Relaxed point defects in In7AlAs8 (F-43m)

Each is one defect in a periodic cell, named by the atoms that it adds and removes. Nearby atoms may have rearranged, and its site needn't be the most stable one. Unless it was free, the lattice is the bulk crystal's, which may come from another functional.

One interstitial Al atom (Al5As32In28, charge +1), loosely relaxed in r2SCAN+rVV10:
65
Lattice="0 12.0546 0 -12.0546 0 0 0 0 12.0546" pbc="T T T"
In -3.036 3.035 0.009
In -6.051 6.047 0.051
As -7.613 1.317 1.286
As -1.32 7.606 1.307
As -10.64 4.591 1.438
As -4.587 10.642 1.442
As -1.519 1.519 1.493
As -7.567 7.563 1.529
As -10.545 10.552 1.473
As -4.538 4.525 1.605
In -6.282 2.863 2.829
In -2.88 6.283 2.854
In -3.032 0.045 3.012
In -0.036 3.033 3.011
In -9.096 6.043 3.004
In -12.031 9.102 3.027
In -6.037 9.088 3.004
In -9.104 12.049 3.027
Al -4.422 4.389 4.434
As -4.532 1.629 4.515
As -1.633 4.519 4.521
As -7.502 4.568 4.528
As -10.59 7.538 4.536
As -7.537 10.595 4.517
As -10.652 1.457 4.578
As -4.579 7.502 4.558
As -1.461 10.643 4.567
In -6.052 0.076 6.03
In -9.082 3.034 6.001
Al -6 5.986 5.979
In -0.079 6.047 6.032
In -9.014 9.029 6.02
In -3.029 9.091 6.012
Al -12.01 11.999 6.015
In -2.841 2.842 6.277
As -7.428 7.451 7.413
As -7.569 1.557 7.541
As -10.57 4.56 7.512
As -4.546 4.565 7.479
As -1.555 7.567 7.544
As -10.576 10.582 7.455
As -4.538 10.596 7.518
As -1.293 1.307 7.607
In -9.019 6.061 8.999
In -12.034 9.038 9.016
In -6.038 9.033 8.999
In -9.042 12.05 9.021
In -6.026 3.028 9.053
In -12.014 3.055 9.079
In -3.024 6.044 9.074
In -3.047 12.042 9.088
As -10.556 1.491 10.542
As -7.531 4.557 10.546
As -1.49 10.548 10.53
As -4.6 1.456 10.627
As -1.458 4.593 10.619
As -10.595 7.466 10.574
As -4.551 7.541 10.572
As -7.475 10.586 10.558
In -9.091 3.052 12
Al -12.021 6.021 12.002
In -9.038 9.04 12.013
In -3.041 9.1 12.019
Al -6.034 12.004 11.993
In -0.016 0.008 12.053

One interstitial Al atom (Al9As64In56, charge +2, atomic moments summing to 0.6 μB), relaxed in r2SCAN+rVV10:
129
Lattice="-12.0546 0 12.0546 0 12.0546 12.0546 -12.0546 12.0546 0" pbc="T T T"
In -0.009 0.006 0.007
In -6.026 6.023 0.006
As -1.512 1.504 1.512
As -4.525 4.517 1.507
As -7.538 7.528 1.504
As -10.555 10.545 1.498
In -9.019 6.016 3.022
In -3.017 6.021 3.016
In -6.03 9.015 3.021
In -12.055 9.064 3.027
In -9.067 12.041 3.027
In -12.052 15.066 3.013
As -4.518 1.505 4.517
As -1.507 4.516 4.522
As -10.544 7.532 4.506
As -7.537 10.539 4.515
As -7.46 4.584 4.591
As -4.583 7.462 4.583
As -13.495 10.62 4.591
As -10.617 13.497 4.583
In -6.024 0.007 6.021
In -9.016 3.02 6.028
In -3.017 3.012 6.031
Al -6.034 6.04 6.029
In -0.008 6.023 6.024
In -9.048 9.04 6.046
In -3.023 9.015 6.032
In -15.058 9.064 6.031
Al -12.058 12.064 6.03
In -9.065 15.055 6.034
In -12.021 6.073 6.065
In -6.074 12.022 6.069
As -7.538 1.495 7.537
As -10.554 4.501 7.534
As -4.594 4.587 7.455
As -13.58 7.532 7.543
As -7.48 7.47 7.477
As -1.504 7.529 7.538
As -16.587 10.546 7.53
As -4.518 10.541 7.535
As -10.622 10.612 7.466
As -13.505 13.497 7.468
As -7.545 13.564 7.546
As -10.554 16.579 7.532
In -6.027 3.02 9.014
In -9.045 6.035 9.043
In -3.024 6.016 9.016
In -12.04 9.04 9.04
In -6.048 9.039 9.045
In -15.06 12.042 9.019
In -9.046 12.027 9.043
In -12.054 15.056 9.02
In -9.043 18.079 9.042
In -12.047 21.092 9.042
In -12.059 3.019 9.07
In -15.064 6.015 9.067
In -3.028 12.042 9.066
In -6.031 15.056 9.064
As -10.549 1.495 10.547
As -7.536 4.499 10.55
As -16.582 7.529 10.547
As -4.507 7.532 10.543
As -13.573 10.54 10.55
As -10.543 13.566 10.542
As -13.495 4.584 10.627
As -10.609 7.471 10.609
As -1.5 10.544 10.552
As -19.526 10.603 10.614
As -7.47 10.61 10.619
As -16.664 13.469 10.572
As -4.583 13.497 10.618
As -7.533 16.578 10.552
As -13.471 16.662 10.58
As -10.607 19.523 10.608
In -15.07 15.065 11.881
In -6.07 6.071 12.017
In -9.042 9.04 12.041
In -12.018 12.022 12.013
Al -18.096 12.053 12.046
Al -12.053 18.097 12.049
In -9.072 3.02 12.058
Al -12.059 6.04 12.054
In -15.066 9.016 12.057
In -3.029 9.065 12.055
Al -6.035 12.064 12.054
In -9.022 15.057 12.053
In -3.015 15.066 12.055
In -9.043 21.091 12.05
As -10.63 4.586 13.491
As -13.505 7.462 13.504
As -16.673 10.58 13.468
As -4.594 10.623 13.491
As -19.57 13.469 13.477
As -7.471 13.498 13.503
As -10.585 16.664 13.467
As -13.479 19.565 13.477
As -7.543 7.532 13.581
As -10.554 10.542 13.571
As -13.596 13.592 13.594
As -16.555 16.549 13.59
In -9.069 6.015 15.062
In -12.057 9.015 15.064
In -6.028 9.065 15.057
In -15.075 11.882 15.074
In -9.02 12.043 15.059
In -18.258 15.061 15.074
Al -15.066 15.075 15.062
In -11.882 15.064 15.069
In -6.032 15.066 15.071
In -15.071 18.255 15.069
In -15.071 24.097 15.069
As -16.551 13.59 16.547
As -13.593 16.548 16.549
As -10.548 7.529 16.58
As -7.532 10.545 16.584
As -13.472 10.578 16.672
As -10.574 13.469 16.664
As -19.56 16.661 16.671
As -16.663 19.564 16.663
Al -12.05 12.053 18.093
Al -18.093 18.096 18.089
In -21.098 21.092 18.089
In -15.075 15.061 18.254
As -10.615 10.606 19.523
As -19.534 19.524 19.533
As -13.479 13.469 19.567
As -16.672 16.662 19.555
In -18.09 21.091 21.097
In -21.097 24.09 21.097

One Al vacancy (Al3As32In28, charge -1), relaxed in r2SCAN+rVV10:
63
Lattice="0 12.0546 0 -12.0546 0 0 0 0 12.0546" pbc="T T T"
In -3.034 3.033 0.005
Al -0.014 5.997 0.025
In -6.002 6.056 0.033
In -9.021 9.021 0.007
Al -6.057 12.041 0.025
In -0.018 12.037 0.015
In -2.987 9.069 0.062
As -7.535 1.432 1.43
As -10.623 4.519 1.43
As -1.541 1.497 1.513
As -1.464 7.437 1.489
As -10.558 10.515 1.513
As -4.619 10.591 1.489
As -4.584 4.476 1.553
As -7.582 7.469 1.557
In -9.1 0.019 3.034
In -3.129 0.084 3.035
In -12.036 2.954 3.034
In -6.54 3.374 3.006
In -8.681 5.509 3.011
In -3.066 5.984 3.049
In -11.971 8.927 3.034
In -6.072 8.988 3.05
As -4.766 1.724 4.419
As -10.331 7.29 4.42
As -1.478 4.53 4.53
As -7.525 10.577 4.531
As -1.435 10.62 4.521
As -10.554 1.502 4.656
As -4.604 7.45 4.698
In -8.69 3.368 5.695
Al -12.04 0.015 5.98
In -6.041 0.094 6.041
In -3.088 3.041 5.951
In -11.963 6.016 6.041
In -9.014 8.967 5.951
In -2.971 9.085 6.018
As -6.16 5.894 6.066
As -1.489 1.466 7.407
As -10.59 10.566 7.407
As -7.608 1.595 7.471
As -10.462 4.449 7.472
As -1.453 7.553 7.503
As -4.502 10.603 7.502
As -4.578 4.616 7.553
As -7.438 7.476 7.552
In -3.002 0.043 9.04
In -0.007 3.033 8.964
In -12.011 9.052 9.04
In -9.023 12.048 8.963
In -6.089 2.971 9.067
In -9.083 5.966 9.067
In -2.954 6.103 9.068
In -5.952 9.101 9.067
As -10.613 1.443 10.471
As -1.512 10.542 10.538
As -4.598 1.43 10.636
As -7.538 4.517 10.601
As -1.446 4.569 10.601
As -10.624 7.457 10.637
As -4.491 7.565 10.586
As -7.486 10.609 10.601
In -9.117 2.938 11.995

One Al vacancy (Al3As32In28, charge +1), loosely relaxed in r2SCAN+rVV10:
63
Lattice="0 12.0546 0 -12.0546 0 0 0 0 12.0546" pbc="T T T"
Al -0.003 5.997 0.008
In -9.027 8.939 0.038
In -2.993 9.063 0.04
In -6.07 6.037 0.073
As -7.584 1.381 1.389
As -10.643 4.507 1.424
As -1.573 1.474 1.463
As -1.454 7.44 1.457
As -10.568 10.49 1.474
As -4.627 10.584 1.464
As -4.595 4.503 1.591
As -7.638 7.357 1.688
In -3.068 0.003 3.009
In -6.16 2.897 2.976
In -0.04 2.941 2.969
In -12.019 8.969 3.012
In -6.076 8.98 3.024
In -9.115 12.008 3.008
In -3.023 6.008 3.052
In -9.04 5.609 3.236
As -1.456 4.531 4.511
As -10.483 7.438 4.53
As -7.521 10.568 4.507
As -1.422 10.616 4.547
As -10.65 1.419 4.558
As -4.578 1.542 4.563
As -4.519 7.537 4.685
In -8.934 3.239 5.528
In -3.006 3.076 5.995
As -6.032 6.014 5.97
In -8.997 9.022 5.986
Al -0.001 12.051 6.021
In -6.063 0.017 6.074
In -12.041 6.037 6.077
In -2.94 9.128 6.088
As -1.463 1.467 7.437
As -7.609 1.677 7.352
As -10.432 4.486 7.407
As -10.581 10.59 7.433
As -4.537 4.691 7.508
As -7.359 7.511 7.502
As -1.473 7.564 7.572
As -4.51 10.6 7.563
In -9.02 0.058 8.933
In -12.01 3.028 8.948
In -6.079 3.04 8.977
In -9.006 5.989 8.996
In -2.999 0.063 9.062
In -2.959 6.103 9.13
In -11.985 9.059 9.066
In -5.957 9.101 9.123
As -10.577 1.474 10.485
As -1.512 10.541 10.533
As -4.652 1.459 10.585
As -7.523 4.524 10.56
As -1.426 4.547 10.604
As -10.59 7.411 10.598
As -4.53 7.535 10.639
As -7.527 10.61 10.609
In -9.094 2.994 11.98
In -3.078 3.017 12.038
Al -6.056 12.027 12.044
In -0.007 12.038 12.035

As in place of one In atom (Al4As33In27), relaxed in r2SCAN+rVV10:
64
Lattice="0 12.0546 0 -12.0546 0 0 0 0 12.0546" pbc="T T T"
In -6.068 5.987 0.014
Al -0.005 6.037 -0.001
Al -6.018 12.05 0
In -9.101 2.955 0.054
As -0.107 11.948 0.101
As -7.441 1.453 1.448
As -10.603 4.614 1.449
As -1.42 7.52 1.417
As -4.536 10.634 1.417
As -1.472 1.618 1.469
As -4.511 4.543 1.519
As -7.513 7.543 1.518
As -10.437 10.583 1.47
In -8.994 0.03 3.037
In -2.98 0.06 2.975
In -6.013 3.029 3.026
In -12.026 3.06 3.037
In -9.026 6.042 3.026
In -2.994 6.087 2.99
In -11.995 9.076 2.976
In -5.97 9.06 2.989
As -4.543 1.484 4.538
As -1.524 4.544 4.509
As -10.571 7.512 4.539
As -7.511 10.531 4.508
As -1.421 10.634 4.533
As -10.613 1.443 4.581
As -7.479 4.576 4.594
As -4.589 7.467 4.582
In -9.048 3.006 6.034
In -3.031 3.028 6.009
Al -6.035 6.019 6.03
In -9.025 9.023 6.009
In -2.995 9.06 5.964
Al -0.004 12.051 6.014
In -0.018 5.988 6.065
In -6.067 12.036 6.064
As -1.453 1.452 7.437
As -10.601 10.602 7.436
As -4.599 4.576 7.474
As -7.479 7.455 7.475
As -1.524 7.543 7.508
As -4.512 10.53 7.508
As -7.589 1.485 7.585
As -10.568 4.465 7.586
In -3.041 0.028 8.991
In -6.039 3.006 9.044
In -9.048 6.016 9.046
In -3.032 6.042 9.02
In -12.025 9.015 8.99
In -6.014 9.023 9.021
In -0.057 2.956 9.094
In -9.098 11.998 9.095
As -1.472 10.582 10.433
As -4.587 1.441 10.608
As -7.59 4.464 10.566
As -1.454 4.614 10.597
As -10.613 7.469 10.609
As -4.543 7.512 10.567
As -7.442 10.601 10.598
As -10.699 1.356 10.694
In -3.04 3.058 12.021
In -8.998 9.015 12.022
In -2.979 9.075 11.991

As in place of one In atom (Al8As65In55, charge +1, atomic moments summing to 0.6 μB), loosely relaxed in r2SCAN+rVV10:
128
Lattice="-12.0546 0 12.0546 0 12.0546 12.0546 -12.0546 12.0546 0" pbc="T T T"
As -10.595 10.587 1.449
As -1.487 1.475 1.495
As -4.517 4.51 1.508
As -7.551 7.544 1.511
As -4.512 1.508 4.513
As -1.51 4.51 4.516
As -10.545 7.545 4.505
As -7.546 10.543 4.509
As -7.472 4.581 4.594
As -4.586 7.467 4.583
As -13.488 10.619 4.599
As -10.603 13.505 4.592
In -6.033 0.009 6.032
In -12.053 6.028 6.031
Al -6.034 6.033 6.03
In -15.065 9.041 6.023
In -9.045 9.04 6.041
Al -12.052 12.07 6.038
In -15.072 15.067 6.042
As -10.554 4.501 7.549
As -4.597 4.582 7.469
As -13.557 7.536 7.537
As -7.479 7.466 7.478
As -1.515 7.54 7.547
As -4.514 10.543 7.543
As -16.574 10.554 7.529
As -10.614 10.617 7.465
As -13.5 13.502 7.476
As -7.534 13.561 7.536
As -10.55 16.576 7.529
As -7.553 1.502 7.554
In -9.048 6.025 9.048
In -12.043 9.046 9.04
In -6.041 9.039 9.045
In -9.04 12.043 9.041
In -15.064 12.056 9.042
In -18.076 15.06 9.045
In -12.057 15.069 9.043
In -15.072 18.059 9.043
As -16.57 7.533 10.548
As -4.508 7.543 10.545
As -10.544 13.561 10.544
As -7.529 16.574 10.548
As -10.573 1.45 10.58
As -7.549 4.501 10.553
As -13.493 4.597 10.617
As -10.606 7.476 10.608
As -13.557 10.547 10.55
As -19.502 10.611 10.615
As -7.467 10.615 10.615
As -1.457 10.573 10.588
As -16.63 13.5 10.608
As -4.589 13.503 10.606
As -13.493 16.638 10.614
As -10.605 19.512 10.603
In -9.04 9.045 12.048
In -15.062 15.067 12.048
As -12.061 0.015 12.052
In -18.083 6.032 12.054
In -6.032 6.028 12.052
Al -12.056 6.051 12.054
In -15.067 9.044 12.06
Al -18.069 12.066 12.054
In -12.054 12.059 12.053
Al -6.039 12.07 12.051
In -21.103 15.062 12.098
In -9.043 15.069 12.058
Al -12.054 18.082 12.051
In -15.07 21.097 12.094
As -10.618 4.6 13.492
As -13.504 7.473 13.503
As -16.643 10.613 13.492
As -4.598 10.622 13.488
As -19.514 13.5 13.503
As -7.476 13.502 13.5
As -10.616 16.641 13.489
As -13.498 19.517 13.498
As -7.534 7.537 13.56
As -10.551 10.548 13.558
As -13.562 13.559 13.563
As -16.575 16.577 13.554
In -15.068 6.031 15.067
In -18.07 9.04 15.064
In -12.061 9.043 15.067
In -15.066 12.04 15.064
In -21.098 12.09 15.064
In -9.042 12.056 15.065
In -24.072 15.075 15.073
In -18.079 15.08 15.076
In -12.045 15.068 15.061
In -6.04 15.066 15.071
In -21.087 18.077 15.072
In -15.07 18.082 15.071
In -9.043 18.061 15.068
In -18.073 21.097 15.067
In -12.093 21.1 15.066
In -15.076 24.069 15.078
As -10.549 7.533 16.57
As -13.497 10.61 16.64
As -7.529 10.552 16.574
As -10.608 13.499 16.631
As -16.571 13.557 16.57
As -19.514 16.649 16.642
As -13.554 16.574 16.574
As -16.629 19.535 16.631
In -12.056 6.031 18.081
In -15.068 9.039 18.069
In -18.083 12.061 18.08
Al -12.059 12.065 18.066
In -21.081 15.08 18.078
In -15.076 15.079 18.08
In -9.045 15.06 18.077
Al -18.078 18.102 18.076
In -21.089 21.091 18.077
As -10.62 10.612 19.5
As -13.505 13.498 19.515
As -16.643 16.65 19.512
As -19.525 19.531 19.524
In -15.067 12.085 21.097
In -18.073 15.08 21.083
In -12.095 15.057 21.105
In -21.084 18.079 21.084
In -15.072 18.076 21.087
In -24.065 21.088 21.084
In -18.076 21.09 21.087
In -21.094 24.049 21.092
In -15.068 15.072 24.076
In -21.09 21.093 24.061

One In vacancy (Al4As32In27, charge -1, atomic moments summing to 1.1 μB), loosely relaxed in r2SCAN+rVV10:
63
Lattice="0 12.0546 0 -12.0546 0 0 0 0 12.0546" pbc="T T T"
In -2.939 2.954 0.007
Al -0.013 6.021 0.013
In -9.102 9.117 0.007
Al -6.035 12.042 0.013
As -1.299 1.346 1.303
As -10.71 10.757 1.303
As -7.489 1.456 1.423
As -10.6 4.567 1.423
As -1.429 7.51 1.431
As -4.545 10.626 1.431
As -4.493 4.507 1.502
As -7.548 7.563 1.502
In -2.923 0.071 2.924
In -0.005 2.956 2.943
In -11.984 9.133 2.924
In -9.1 12.051 2.943
In -6.033 3.01 3.001
In -9.046 6.023 3.001
In -2.99 6.064 2.992
In -5.991 9.066 2.992
As -4.504 1.496 4.506
As -1.5 4.507 4.496
As -10.559 7.552 4.506
As -7.548 10.556 4.496
As -1.429 10.627 4.546
As -10.622 1.434 4.586
As -7.475 4.58 4.582
As -4.588 7.468 4.59
In -6.039 0.017 6.04
In -9.048 3.009 6.032
In -2.998 3.011 6.036
In -12.038 6.017 6.04
Al -6.033 6.022 6.034
In -9.045 9.057 6.036
In -2.99 9.066 5.992
Al -0.012 12.043 6.035
As -1.421 1.455 7.492
As -4.583 4.58 7.477
As -7.475 7.473 7.477
As -1.501 7.561 7.549
As -10.6 10.635 7.492
As -4.494 10.555 7.549
As -7.579 1.482 7.58
As -10.574 4.477 7.58
In -9.049 6.026 9.05
In -3 6.022 9.046
In -6.033 9.056 9.046
In -6.03 3.007 9.05
In -0.006 9.114 9.101
In -2.941 12.05 9.102
In -9.183 0.105 9.184
In -11.95 2.872 9.184
As -4.584 1.433 10.625
As -7.579 4.477 10.574
As -1.421 4.565 10.6
As -10.623 7.472 10.624
As -4.505 7.55 10.561
As -7.491 10.634 10.6
As -1.305 10.75 10.709
As -10.914 1.141 10.917
In -9.183 2.873 11.954
In -6.04 6.016 12.04
In -2.926 9.13 11.987

One In vacancy (Al4As32In27, charge -2, atomic moments summing to 0.6 μB), relaxed in r2SCAN+rVV10:
63
Lattice="0 12.0546 0 -12.0546 0 0 0 0 12.0546" pbc="T T T"
Al -0.011 6.023 0.004
Al -6.032 12.044 0.004
In -2.931 2.953 0.08
In -9.101 9.123 0.083
As -1.277 1.322 1.247
As -10.733 10.778 1.247
As -7.494 1.443 1.427
As -10.611 4.561 1.427
As -1.413 7.521 1.436
As -4.534 10.641 1.436
As -4.502 4.527 1.507
As -7.527 7.551 1.507
In -2.901 0.126 2.903
In -0.056 2.938 2.919
In -11.926 9.154 2.903
In -9.116 11.994 2.92
In -6.034 3.012 2.996
In -9.041 6.02 2.997
In -2.982 6.073 2.994
In -5.98 9.07 2.995
As -4.507 1.499 4.506
As -1.489 4.521 4.499
As -10.555 7.547 4.506
As -7.532 10.564 4.5
As -1.418 10.636 4.521
As -10.629 1.424 4.556
As -7.474 4.579 4.587
As -4.577 7.476 4.599
In -6.028 0.022 6.046
In -9.058 2.995 6.015
In -2.997 3.019 6.026
In -12.031 6.026 6.047
Al -6.027 6.027 6.038
In -9.035 9.057 6.026
In -2.968 9.085 5.988
Al -0.009 12.045 6.025
As -1.418 1.466 7.479
As -4.576 4.587 7.481
As -7.468 7.477 7.481
As -10.588 10.636 7.48
As -7.576 1.486 7.575
As -10.568 4.477 7.575
As -1.491 7.571 7.554
As -4.483 10.562 7.553
In -2.941 0.019 9.105
In -6.026 3.008 9.054
In -9.046 6.028 9.055
In -2.986 6.026 9.056
In -12.035 9.113 9.106
In -6.029 9.068 9.056
In -9.167 0.098 9.184
In -11.956 2.887 9.184
As -4.579 1.453 10.635
As -7.573 4.481 10.578
As -1.433 4.562 10.611
As -10.602 7.476 10.636
As -4.495 7.56 10.558
As -7.492 10.621 10.611
As -1.302 10.754 10.68
As -10.893 1.162 10.869
In -9.179 2.875 11.96
In -6.029 6.024 12.047
In -2.913 9.142 11.991

One In vacancy (Al4As32In27, charge +1), loosely relaxed in r2SCAN+rVV10:
63
Lattice="0 12.0546 0 -12.0546 0 0 0 0 12.0546" pbc="T T T"
Al -6.043 0.034 0.015
In -12.019 0.097 0.024
In -9.007 9.068 0.021
In -2.996 3.051 0.082
In -9.101 3.4 0.404
As -7.48 1.508 1.453
As -4.584 4.524 1.502
As -7.558 7.498 1.517
As -1.46 7.492 1.458
As -10.55 10.571 1.496
As -4.588 10.642 1.467
As -1.453 1.564 1.678
In -9.096 5.625 2.631
In -9.043 0.046 2.983
As -11.968 3.014 3.013
In -2.996 5.944 2.974
In -11.987 9.014 3.011
In -6.016 9.01 3.019
In -5.992 2.957 3.068
In -2.998 12.005 3.097
As -10.463 7.328 4.306
As -1.453 4.349 4.463
As -7.478 4.573 4.52
As -7.568 10.538 4.504
As -4.526 1.437 4.589
As -10.721 1.472 4.556
As -4.55 7.415 4.57
As -1.41 10.538 4.601
In -12.018 6.001 5.93
In -9.055 8.937 5.938
In -9.042 3.042 5.981
Al -6.042 6.012 5.994
In -3.021 9.005 6.022
In -3 2.929 6.075
In -6.082 12.009 6.071
Al -0.044 12.028 6.051
As -4.586 4.561 7.439
As -7.459 7.466 7.447
As -10.534 10.652 7.43
As -1.41 1.425 7.541
As -7.567 1.521 7.543
As -10.549 4.53 7.511
As -1.465 7.502 7.491
As -4.505 10.541 7.54
In -9.005 6.005 9.013
In -3.03 6.029 8.986
In -12.036 9.116 8.964
In -6.044 9.057 9.026
In -3.021 0.004 9.076
In -9.055 0.091 9.145
In -11.987 3.014 9.064
In -6.014 3.006 9.069
As -10.561 7.54 10.541
As -4.494 7.561 10.52
As -7.56 4.506 10.581
As -1.46 4.566 10.588
As -7.461 10.634 10.616
As -1.465 10.589 10.578
As -4.55 1.455 10.666
As -10.464 1.72 10.753
Al -0.269 6.363 11.717
In -6.036 6.079 11.998
In -3.031 9.096 12.053

In in place of one As atom (Al4As31In29), relaxed in r2SCAN+rVV10:
64
Lattice="0 12.0546 0 -12.0546 0 0 0 0 12.0546" pbc="T T T"
In -0.019 12.041 0.025
In -2.98 9.078 0.053
As -7.568 1.384 1.34
As -10.67 4.486 1.341
As -1.538 1.512 1.511
As -4.473 4.578 1.458
As -1.43 7.46 1.464
As -7.484 7.58 1.461
As -10.544 10.522 1.509
As -4.598 10.625 1.467
In -6.183 3.098 2.712
In -8.955 5.863 2.721
In -3.087 0.063 3.03
In -0.003 2.987 3.027
In -11.99 8.97 3.028
In -9.068 12.053 3.028
In -3.006 6.054 3.056
In -6.005 9.045 3.054
As -4.677 1.679 4.473
As -1.478 4.537 4.529
As -10.377 7.38 4.471
As -7.518 10.577 4.527
As -1.435 10.62 4.531
As -10.685 1.371 4.593
As -4.521 7.534 4.628
In -7.4 4.645 4.813
In -6.038 0.068 6.038
In -9.122 2.934 6.002
In -3.045 3.066 6.01
In -11.988 6.02 6.039
In -8.989 9.009 6.009
In -2.957 9.101 6.01
Al -0.039 12.014 6.025
Al -5.869 6.178 6.203
As -1.485 1.447 7.421
As -10.606 10.569 7.422
As -1.455 7.562 7.508
As -4.494 10.602 7.508
As -7.568 1.505 7.573
As -10.55 4.489 7.573
As -4.492 4.623 7.572
As -7.431 7.558 7.566
In -3.009 0.038 9.047
In -6.021 3.029 9.032
In -0.057 3.009 9.008
In -9.023 6.034 9.033
In -12.018 9.046 9.047
In -9.045 11.997 9.011
In -2.92 6.071 9.075
In -5.986 9.134 9.071
As -10.62 1.435 10.472
As -4.454 7.603 10.534
As -1.504 10.553 10.541
As -4.604 1.442 10.619
As -7.516 4.538 10.558
As -1.43 4.576 10.621
As -10.613 7.45 10.617
As -7.479 10.621 10.621
In -9.096 2.959 11.916
In -3.01 3.013 12.017
Al -0.018 6.024 12.043
In -5.971 6.088 11.998
In -9.045 9.044 12.018
Al -6.03 12.035 12.042

In in place of one As atom (Al4As31In29, charge +2), relaxed in r2SCAN+rVV10:
64
Lattice="0 12.0546 0 -12.0546 0 0 0 0 12.0546" pbc="T T T"
In -11.864 0.192 0.034
In -9.018 3.036 0.026
In -6.087 5.969 0.046
Al -0.059 6.008 0.021
Al -6.046 11.997 0.021
In -3.132 8.922 0.104
As -7.475 1.431 1.43
As -10.624 4.579 1.429
As -1.548 1.471 1.488
As -4.547 4.485 1.529
As -1.487 7.407 1.491
As -7.57 7.508 1.529
As -10.584 10.509 1.488
As -4.648 10.568 1.49
In -9.044 0.017 2.994
In -12.038 3.01 2.993
In -6.054 2.986 3.03
In -9.072 6.001 3.029
In -3.057 6.005 3.038
In -6.05 8.999 3.038
In -0.06 9.01 3.006
In -3.047 11.995 3.006
As -4.518 1.484 4.518
As -1.507 4.52 4.507
As -10.572 7.538 4.518
As -7.534 10.549 4.507
As -10.617 1.438 4.557
As -7.479 4.577 4.581
As -4.614 7.442 4.606
As -1.458 10.598 4.573
In -6.02 -0.001 6.027
In -9.042 3.011 5.996
In -3.04 3.051 5.986
Al -6.047 6.009 6.044
In -0.002 6.033 6.026
In -9.002 9.014 5.985
In -3.026 9.029 5.984
Al -0.005 12.05 5.97
As -1.382 1.525 7.379
As -10.53 10.672 7.379
As -7.52 1.513 7.516
As -10.541 4.534 7.515
As -4.577 4.585 7.472
As -7.469 7.478 7.474
As -1.551 7.546 7.568
As -4.507 10.504 7.569
In -3.07 0.228 8.824
In -11.828 8.983 8.822
In -6.016 3.016 9.017
In -0.01 3.067 9.027
In -9.04 6.04 9.017
In -8.989 12.044 9.026
In -3.052 6.014 9.086
In -6.041 9.006 9.087
As -10.478 1.577 10.468
As -7.55 4.506 10.535
As -4.585 1.407 10.635
As -1.464 4.574 10.611
As -10.649 7.47 10.635
As -4.603 7.452 10.595
In -1.589 10.465 10.584
As -7.482 10.592 10.612
In -3.033 3.026 12.045
In -9.029 9.021 12.045

In in place of one As atom (Al4As31In29, charge +1, atomic moments summing to 0.6 μB), loosely relaxed in r2SCAN+rVV10:
64
Lattice="0 12.0546 0 -12.0546 0 0 0 0 12.0546" pbc="T T T"
In -11.869 0.188 0.035
In -9.022 3.032 0.009
In -6.071 5.984 0.03
Al -0.04 5.997 0.018
Al -6.058 12.016 0.019
In -3.103 8.952 0.069
As -7.496 1.428 1.438
As -10.627 4.558 1.437
As -1.556 1.473 1.477
As -4.542 4.505 1.534
As -1.483 7.41 1.473
As -7.55 7.513 1.534
As -10.583 10.501 1.476
As -4.646 10.573 1.473
In -9.058 0.002 3.001
In -12.052 2.997 3.001
In -6.056 2.989 3.016
In -9.066 5.998 3.015
In -3.042 6.021 3.042
In -6.034 9.013 3.042
In -0.06 9.007 3.001
In -3.05 11.996 3.002
As -4.527 1.486 4.508
As -1.51 4.518 4.509
As -10.569 7.529 4.507
As -7.537 10.546 4.51
As -10.64 1.415 4.566
As -7.479 4.575 4.576
As -4.596 7.459 4.618
As -1.459 10.597 4.572
In -9.055 3 5.979
In -3.039 3.039 5.988
Al -6.042 6.014 6.034
In -0.006 6.036 6.028
In -9.016 9.015 5.987
In -3.014 9.041 6.026
In -6.018 12.049 6.029
Al -0.02 12.035 6.008
As -1.429 1.503 7.396
As -10.552 10.624 7.397
As -7.531 1.514 7.503
As -10.541 4.525 7.502
As -4.578 4.589 7.462
As -7.466 7.477 7.462
As -1.508 7.558 7.574
As -4.495 10.547 7.576
In -3.059 0.22 8.97
In -6.036 3.033 9.005
In -0.024 3.052 9.002
In -9.021 6.019 9.005
In -11.836 8.995 8.969
In -9.003 12.029 9.002
In -3.034 6.028 9.059
In -6.026 9.021 9.059
As -10.485 1.569 10.454
As -7.544 4.511 10.534
In -1.572 10.482 10.532
As -4.657 1.469 10.641
As -1.461 4.572 10.603
As -10.586 7.398 10.64
As -4.588 7.466 10.577
As -7.482 10.594 10.603
In -3.049 3.035 12.036
In -9.02 9.007 12.037
